Relaxed structures from a DFT study of these cases:
- an O vacancy with added 2 F near the interface of amorphous HfO2 on amorphous In2O3
- an O vacancy near the interface of amorphous HfO2 on amorphous In2O3

They can include metastable forms and reference structures, such as a clean host or a free molecule. Learned potentials proposed many of the starting structures, and made any amorphous part.

A periodic cell (F2Hf40In52O157), relaxed in HSE06:
251
Lattice="11 0 0 0 11 0 0 0 26.2338" pbc="T T T"
O 10.847 9.501 0.037
O 9.495 7.164 0.303
Hf 7.687 8.119 0.253
O 5.755 9.443 0.318
O 10.975 4.549 0.436
Hf 5.595 5.478 0.372
O 3.888 6.425 0.525
In 9.801 0.23 0.65
O 1.028 0.853 0.587
In 1.788 5.672 0.559
O 7.71 0.855 0.759
O 2.697 3.669 1.001
O 2.706 9.713 1.103
In 5.71 0.331 1.427
In 0.749 2.9 1.443
In 4.165 8.292 1.356
O 3.77 1.28 1.628
O 6.56 7.068 1.641
O 8.632 9.332 1.702
O 9.896 1.95 1.928
In 10.723 8.306 1.907
In 7.935 2.835 2.066
O 5.576 4.589 2.148
O 1.513 7.214 2.066
In 2.098 0.157 2.469
O 6.111 2.005 2.658
In 4.198 3.061 2.724
O 1.023 4.737 2.925
O 8.304 4.676 3.049
O 0.219 10.137 3.092
O 1.356 1.945 3.311
O 4.193 7.585 3.34
O 5.657 10.204 3.283
In 7.489 9.197 3.379
In 6.597 5.889 3.45
In 10.181 5.309 3.648
O 10.061 7.412 3.747
In 2.364 6.431 3.785
In 10.291 1.424 3.954
O 8.261 1.986 4.119
O 3.494 4.504 4.188
O 7.209 7.55 4.485
O 2.679 10.554 4.525
In 6.357 0.948 4.586
O 4.36 2.008 4.666
In 1.583 3.596 4.686
O 10.446 3.4 4.782
In 4.232 9.051 4.846
In 0.811 9.561 5.048
O 7.924 10.43 4.966
O 2.252 8.017 5.294
O 6.436 4.998 5.411
In 8.328 3.56 5.535
O 1.279 5.566 5.589
In 8.987 7.488 5.648
O 10.739 0.444 5.71
O 9.26 5.463 5.708
In 4.821 3.717 5.814
In 3.229 0.862 6.144
O 6.706 2.388 6.225
O 5.111 10.691 6.166
O 1.844 2.529 6.458
O 10.386 8.859 6.464
O 4.665 7.92 6.615
In 9.037 10.514 6.673
In 2.631 6.708 6.994
In 10.784 4.917 7.063
In 6.041 6.33 7.13
O 4.199 5.204 7.215
O 7.621 7.843 7.194
O 9.67 3.064 7.422
O 4.244 2.333 7.456
In 0.373 1.537 7.559
O 1.93 10.873 7.636
In 6.028 1.339 7.856
In 5.77 9.316 7.858
O 7.446 10.747 8.048
O 1.609 5.018 8.154
O 10.121 6.442 8.34
O 10.182 0.043 8.408
In 2.983 3.581 8.516
O 7.292 5.128 8.563
O 1.729 7.67 8.592
In 0.418 9.239 8.635
O 4.76 10.924 8.991
In 8.302 7.125 9.084
O 5.945 7.637 9.098
In 8.745 3.441 9.321
O 1.593 2.108 9.392
In 2.729 0.275 9.613
O 6.657 2.335 9.585
In 0.727 6.05 9.746
O 9.606 8.82 9.727
O 10.524 4.285 9.881
In 8.683 10.758 9.999
O 4.083 4.127 10.15
In 6.072 4.44 10.135
O 1.433 9.926 10.498
O 9.375 1.749 10.602
In 5.7 0.747 10.831
O 6.796 9.984 10.779
In 0.469 2.92 11.081
In 5.772 7.949 11.143
O 7.884 4.229 11.209
O 7.929 7.228 11.17
O 3.73 0.905 11.373
O 1.657 4.786 11.484
O 0.475 7.166 11.485
O 3.653 7.415 11.452
O 5.745 5.807 11.722
In 9.672 8.231 11.84
In 3.655 5.309 11.91
In 2.036 8.568 11.967
O 9.101 10.268 12.106
In 8.359 2.58 12.347
O 6.793 1.197 12.508
O 1.114 1.629 12.737
O 10.287 3.658 12.778
In 7.662 5.751 12.776
In 0.214 5.519 12.987
In 3.244 1.942 13.07
O 4.399 3.582 13.108
O 5.906 8.749 13.105
In 10.625 0.044 13.25
In 7.272 10.305 13.29
O 9.452 6.754 13.39
O 0.206 9.056 13.361
O 3.168 9.023 13.703
O 9.341 1.599 13.963
O 7.307 3.78 14.028
O 3.866 5.938 14.092
O 1.481 4.108 14.252
O 6.447 6.274 14.465
Hf 4.684 7.812 14.46
Hf 0.181 2.684 14.595
O 3.776 0.856 14.762
Hf 5.326 4.397 14.754
O 0.72 6.554 14.751
O 8.655 9.296 14.766
In 2.292 10.365 14.972
O 0.585 0.555 15.09
O 6.969 0.496 15.186
Hf 10.425 8.108 15.17
Hf 7.998 2.362 15.471
Hf 2.343 5.576 15.545
O 9.747 3.747 15.553
O 5.897 2.757 15.945
O 3.508 3.915 15.937
O 5.881 8.371 15.898
O 1.174 8.875 15.861
O 9.144 6.613 16.217
O 3.275 7.285 16.233
Hf 5.056 0.944 16.409
Hf 7.063 6.918 16.461
Hf 8.099 10.245 16.523
O 9.156 0.998 16.564
O 0.858 2.462 16.593
O 5.727 5.353 16.631
F 3.665 9.907 16.565
O 10.037 9.553 16.96
Hf 9.404 4.83 17.206
O 8.028 3.403 17.258
Hf 0.06 0.785 17.435
O 1.581 5.128 17.357
O 6.154 10.564 17.364
Hf 2.212 8.437 17.53
O 3.571 1.338 17.671
Hf 2.493 3.221 17.666
O 7.802 8.444 17.719
Hf 6.22 3.987 18.025
O 1.451 10.4 17.992
O 0.48 7.505 18.143
O 7.598 5.674 18.249
F 6.104 1.939 18.257
O 4.263 3.805 18.534
O 10.501 4.473 18.8
Hf 9.822 8.678 18.825
O 8.381 10.465 18.817
O 1.431 1.736 18.962
O 10.033 1.557 19.069
Hf 6.498 9.703 19.108
O 3.171 9.126 19.248
Hf 2.864 0.21 19.378
Hf 1.063 5.855 19.393
O 2.948 6.519 19.374
O 5.799 7.867 19.387
O 2.046 3.975 19.66
O 8.975 7.248 19.929
O 4.94 10.796 19.885
Hf 0.169 2.957 20.143
O 6.138 4.432 20.097
Hf 7.106 6.4 20.215
O 10.401 9.915 20.286
Hf 8.896 0.61 20.474
Hf 4.053 3.689 20.518
Hf 3.955 7.694 20.498
O 0.426 7.447 20.676
O 3.626 1.74 20.777
O 7.21 1.801 20.763
O 7.135 10.239 21.076
O 0.201 4.929 21.204
O 1.872 10.783 21.222
O 8.381 5.154 21.319
O 9.574 2.473 21.381
Hf 5.588 0.797 21.529
O 5.41 6.636 21.469
Hf 0.783 9.123 21.749
Hf 7.388 3.524 21.896
Hf 9.838 6.555 21.876
O 1.066 2.494 22
O 3.162 4.758 21.952
O 7.745 7.586 22.047
O 2.723 8.096 22.03
O 5.316 2.881 22.167
O 9.288 0.119 22.421
O 9.96 8.527 22.674
O 4.231 10.964 22.749
Hf 2.446 1.097 22.82
Hf 7.994 9.564 22.913
Hf 1.28 4.458 23.01
O 6.396 4.816 23.227
O 0.645 6.48 23.187
Hf 10.204 1.788 23.308
Hf 6.368 6.841 23.373
O 6.759 0.323 23.576
O 8.19 2.799 23.563
Hf 4.378 4.417 23.628
O 6.09 8.865 23.637
O 0.802 0.607 23.838
O 2.963 2.845 23.817
O 1.097 9.046 23.84
O 4.461 6.473 23.916
O 10.747 3.65 24.022
O 9.251 6.252 23.95
Hf 2.548 7.329 24.001
O 2.457 5.232 24.501
Hf 4.983 10.327 24.558
Hf 10.429 7.87 24.716
O 8.53 8.995 24.824
O 3.12 0.475 24.881
O 3.454 8.946 24.924
O 9.348 1.128 25.051
Hf 7.417 1.755 25.129
In 9.402 4.704 25.347
O 6.817 6.592 25.393
O 4.962 3.902 25.512
Hf 1.726 10.155 25.542
O 5.466 1.125 25.633
O 1.226 7.334 25.614
In 3.55 2.261 25.899
O 7.831 3.595 26.228

A periodic cell (F2Hf40In52O157, charge +2), relaxed in HSE06:
251
Lattice="11 0 0 0 11 0 0 0 26.2338" pbc="T T T"
O 10.863 9.5 0.022
O 9.512 7.17 0.305
Hf 7.699 8.124 0.26
O 5.77 9.435 0.301
O 10.993 4.549 0.434
Hf 5.611 5.481 0.376
O 3.903 6.426 0.506
O 1.046 0.85 0.569
In 1.803 5.671 0.58
In 9.812 0.224 0.654
O 7.723 0.857 0.751
O 2.717 3.669 0.983
O 2.729 9.721 1.087
In 5.726 0.324 1.415
In 0.77 2.892 1.423
In 4.173 8.289 1.351
O 3.79 1.279 1.607
O 6.578 7.059 1.63
O 8.645 9.34 1.697
O 9.916 1.95 1.916
In 10.742 8.311 1.906
In 7.953 2.827 2.063
O 5.592 4.583 2.141
O 1.541 7.232 2.06
In 2.121 0.158 2.461
O 6.127 1.998 2.648
In 4.217 3.053 2.715
O 1.043 4.746 2.907
O 8.314 4.663 3.061
O 0.234 10.144 3.07
O 1.375 1.947 3.294
O 4.216 7.573 3.33
O 5.666 10.198 3.271
In 6.604 5.888 3.443
In 7.501 9.198 3.376
In 10.196 5.315 3.625
O 10.084 7.42 3.744
In 2.384 6.431 3.775
In 10.317 1.432 3.945
O 8.284 1.974 4.107
O 3.515 4.495 4.176
O 7.22 7.547 4.475
O 2.691 10.548 4.511
In 6.369 0.944 4.569
O 4.373 1.992 4.654
In 1.61 3.593 4.664
O 10.471 3.411 4.788
In 4.24 9.045 4.829
In 0.816 9.549 5.021
O 7.919 10.423 4.972
O 2.262 8.018 5.282
O 6.436 4.989 5.395
In 8.324 3.57 5.491
O 1.307 5.566 5.567
In 8.994 7.492 5.64
O 10.757 0.437 5.694
O 9.255 5.467 5.677
In 4.827 3.7 5.804
In 3.237 0.851 6.127
O 6.72 2.385 6.205
O 5.12 10.679 6.168
O 1.864 2.519 6.44
O 10.396 8.86 6.46
O 4.662 7.901 6.598
In 9.05 10.522 6.659
In 10.796 4.901 6.99
In 2.644 6.7 6.973
In 6.04 6.319 7.088
O 4.205 5.186 7.216
O 7.602 7.837 7.177
O 9.698 3.064 7.425
In 0.385 1.539 7.533
O 4.254 2.315 7.451
O 1.937 10.853 7.633
In 6.042 1.322 7.826
In 5.774 9.304 7.827
O 1.597 4.985 8.126
O 7.46 10.735 8.055
O 10.102 6.4 8.3
O 10.196 0.052 8.392
In 2.993 3.572 8.497
O 7.294 5.13 8.542
O 1.736 7.653 8.581
In 0.447 9.249 8.577
In 8.289 7.106 9.045
O 4.78 10.912 8.995
O 5.928 7.656 9.107
In 8.769 3.458 9.3
O 1.605 2.091 9.383
In 2.744 0.257 9.6
O 6.681 2.326 9.555
In 0.709 6.038 9.683
O 9.604 8.82 9.657
O 10.51 4.308 9.967
In 8.697 10.774 9.961
O 4.089 4.106 10.145
In 6.07 4.423 10.085
O 1.433 9.913 10.489
O 9.404 1.75 10.593
In 5.713 0.771 10.797
O 6.82 10.003 10.841
In 0.481 2.868 11.054
O 7.93 7.228 11.149
In 5.787 7.968 11.14
O 7.868 4.211 11.192
O 3.746 0.881 11.37
O 0.476 7.132 11.443
O 1.708 4.745 11.452
O 5.736 5.81 11.678
O 3.685 7.45 11.7
In 9.689 8.24 11.706
In 3.675 5.292 11.905
In 1.993 8.58 11.985
O 9.122 10.266 12.088
In 8.385 2.571 12.326
O 6.781 1.237 12.5
In 7.619 5.709 12.724
O 1.142 1.614 12.761
O 10.309 3.63 12.78
In 0.282 5.462 12.877
In 3.289 1.917 13.058
O 4.388 3.6 13.134
O 5.881 8.779 13.119
In 10.653 0.017 13.242
In 7.264 10.329 13.203
O 9.439 6.7 13.291
O 0.178 9.011 13.307
O 3.036 9.083 13.8
O 9.367 1.58 13.956
O 7.326 3.774 14.023
O 3.88 5.955 14.169
O 1.464 4.138 14.259
Hf 4.603 7.86 14.39
O 6.486 6.267 14.457
Hf 0.195 2.677 14.583
O 0.756 6.604 14.623
O 3.814 0.869 14.79
Hf 5.325 4.416 14.767
O 8.618 9.245 14.776
Hf 10.164 7.809 14.869
O 0.588 0.531 15.108
In 2.284 10.44 15.073
O 7.008 0.505 15.173
Hf 8.027 2.381 15.448
Hf 2.304 5.584 15.541
O 9.763 3.722 15.566
O 5.919 2.777 15.943
O 5.699 8.284 15.94
O 3.51 3.95 15.954
O 9.091 6.524 16.106
O 2.963 7.436 16.182
O 0.447 9.002 16.159
Hf 5.093 0.985 16.424
Hf 7 6.919 16.435
Hf 8.114 10.29 16.479
O 9.213 0.981 16.56
O 0.913 2.464 16.576
F 3.55 9.871 16.619
O 5.702 5.354 16.651
O 10.398 9.645 16.933
Hf 9.391 4.811 17.221
O 8.042 3.374 17.268
O 1.534 5.122 17.339
O 6.195 10.543 17.315
Hf 0.118 0.85 17.489
O 7.934 8.459 17.581
O 3.59 1.349 17.664
Hf 2.516 3.261 17.673
Hf 2.193 8.414 17.722
Hf 6.241 3.987 18.03
O 1.493 10.409 18.037
F 6.121 1.924 18.233
O 7.614 5.681 18.228
O 0.409 7.488 18.18
O 4.291 3.807 18.549
O 8.49 10.438 18.732
O 10.492 4.485 18.817
Hf 9.841 8.652 18.902
O 1.471 1.776 18.975
O 10.062 1.589 19.077
Hf 6.546 9.716 19.09
O 2.85 6.735 19.187
O 5.851 7.885 19.34
O 3.272 9.193 19.279
Hf 2.929 0.251 19.406
Hf 1.03 5.851 19.403
O 2.081 4.037 19.655
O 8.95 7.277 19.936
O 5.032 10.839 19.867
O 6.166 4.427 20.095
Hf 0.197 2.975 20.174
Hf 7.111 6.389 20.235
O 10.418 9.927 20.309
Hf 8.933 0.613 20.476
Hf 4.101 3.668 20.538
Hf 3.967 7.699 20.48
O 7.249 1.802 20.739
O 0.401 7.465 20.677
O 3.642 1.737 20.794
O 7.23 10.229 21.021
O 0.221 4.932 21.208
O 1.89 10.783 21.213
O 8.422 5.147 21.292
O 9.601 2.47 21.39
O 5.412 6.659 21.429
Hf 5.657 0.789 21.569
Hf 0.803 9.133 21.774
Hf 7.435 3.518 21.891
O 3.208 4.78 21.923
Hf 9.85 6.549 21.916
O 1.103 2.503 21.992
O 2.732 8.079 21.992
O 7.762 7.561 22.055
O 5.362 2.861 22.163
O 9.311 0.124 22.418
O 9.972 8.529 22.685
O 4.245 10.946 22.724
Hf 2.477 1.095 22.816
Hf 8.025 9.559 22.912
Hf 1.314 4.452 23.017
O 6.412 4.837 23.172
O 0.672 6.478 23.174
Hf 10.227 1.782 23.325
Hf 6.38 6.853 23.391
O 6.769 0.336 23.51
O 8.215 2.814 23.568
Hf 4.405 4.425 23.627
O 6.107 8.88 23.596
O 0.824 0.6 23.823
O 2.99 2.856 23.792
O 1.121 9.041 23.84
O 4.476 6.483 23.893
O 10.779 3.649 24.019
O 9.28 6.246 23.957
Hf 2.56 7.325 24.005
O 2.493 5.231 24.487
Hf 4.992 10.319 24.547
Hf 10.446 7.876 24.736
O 8.533 8.993 24.819
O 3.142 0.485 24.86
O 3.47 8.95 24.908
O 9.358 1.118 25.047
Hf 7.434 1.77 25.135
In 9.427 4.697 25.351
O 6.834 6.593 25.384
O 5.002 3.901 25.495
Hf 1.743 10.171 25.542
O 5.492 1.114 25.606
O 1.242 7.315 25.609
In 3.581 2.266 25.888
O 7.853 3.588 26.223
